Relaxed surfaces of HfCoGe (Pnma)

Miller indices refer to the conventional cell with roughly a = 6.5 Å, b = 3.9 Å, c = 7.2 Å. A slab's termination, or an adsorbate's site, needn't be the most stable one. Unless it was free, the lattice is the bulk crystal's, which may come from another functional.

A (210) slab with F added as an adsorbate (16 Co, 1 F, 16 Ge and 16 Hf atoms, net moment 14.7 μB), relaxed in r2SCAN with the first 24 atoms held:
49
Lattice="7.0797 0 0 0 10.2374 0 0 0 24.0255" pbc="T T F"
Ge 2.75 2.407 6.168
Ge 0.79 7.526 6.168
Hf 1.464 4.912 6.59
Hf 2.076 10.031 6.59
Co 0.518 1.897 7.033
Co 3.022 7.015 7.033
Co 3.928 4.179 7.279
Co 6.692 9.298 7.279
Hf 4.991 1.363 7.629
Ge 6.293 3.786 7.597
Hf 5.628 6.482 7.629
Ge 4.327 8.905 7.597
Ge 0.746 0.378 8.863
Hf 2.132 2.791 8.919
Ge 2.794 5.497 8.863
Hf 1.408 7.909 8.919
Co 0.457 4.941 9.356
Co 3.083 10.059 9.356
Co 6.593 2.246 9.627
Co 4.027 7.364 9.627
Hf 4.997 4.322 10.045
Hf 5.622 9.441 10.045
Ge 4.294 1.656 10.275
Ge 6.325 6.774 10.275
Ge 0.771 3.457 11.246
Ge 2.792 8.575 11.251
Hf 1.465 0.796 11.474
Hf 2.104 5.905 11.493
Co 3.071 2.902 11.896
Co 0.484 7.985 11.89
Co 6.639 5.28 12.125
Co 4.004 0.177 12.153
Hf 5.671 2.322 12.578
Hf 4.957 7.432 12.61
Ge 4.333 4.747 12.741
Ge 6.334 9.851 12.668
Ge 2.781 1.342 13.907
Hf 1.476 3.758 13.89
Ge 0.736 6.43 13.927
Hf 2.05 8.884 13.873
Co 0.422 0.928 14.214
Co 3.131 6.094 14.253
Co 4.093 3.216 14.519
Co 6.536 8.337 14.526
Hf 5.024 0.256 14.958
Ge 6.333 2.686 15.3
Hf 5.609 5.377 15.291
Ge 4.273 7.924 15.295
F 5.711 5.477 17.176

A (210) slab (16 Co, 16 Ge and 16 Hf atoms, net moment 14.3 μB), relaxed in r2SCAN with the first 24 atoms held:
48
Lattice="7.0797 0 0 0 10.2374 0 0 0 24.0255" pbc="T T F"
Ge 2.75 2.407 6.168
Ge 0.79 7.526 6.168
Hf 1.464 4.912 6.59
Hf 2.076 10.031 6.59
Co 0.518 1.897 7.033
Co 3.022 7.015 7.033
Co 3.928 4.179 7.279
Co 6.692 9.298 7.279
Hf 4.991 1.363 7.629
Ge 6.293 3.786 7.597
Hf 5.628 6.482 7.629
Ge 4.327 8.905 7.597
Ge 0.746 0.378 8.863
Hf 2.132 2.791 8.919
Ge 2.794 5.497 8.863
Hf 1.408 7.909 8.919
Co 0.457 4.941 9.356
Co 3.083 10.059 9.356
Co 6.593 2.246 9.627
Co 4.027 7.364 9.627
Hf 4.997 4.322 10.045
Hf 5.622 9.441 10.045
Ge 4.294 1.656 10.275
Ge 6.325 6.774 10.275
Ge 0.755 3.462 11.25
Ge 2.788 8.582 11.251
Hf 1.458 0.796 11.479
Hf 2.083 5.915 11.479
Co 3.054 2.875 11.898
Co 0.488 7.995 11.897
Co 3.998 0.179 12.172
Co 6.625 5.297 12.169
Hf 5.673 2.33 12.606
Hf 4.95 7.447 12.608
Ge 4.287 4.741 12.664
Ge 6.335 9.861 12.664
Ge 2.755 1.335 13.927
Hf 1.455 3.759 13.894
Ge 0.787 6.453 13.926
Hf 2.088 8.878 13.896
Co 0.391 0.942 14.248
Co 3.153 6.059 14.249
Co 4.06 3.222 14.495
Co 6.562 8.342 14.495
Hf 5.006 0.21 14.937
Hf 5.618 5.33 14.938
Ge 6.292 2.715 15.355
Ge 4.328 7.833 15.357
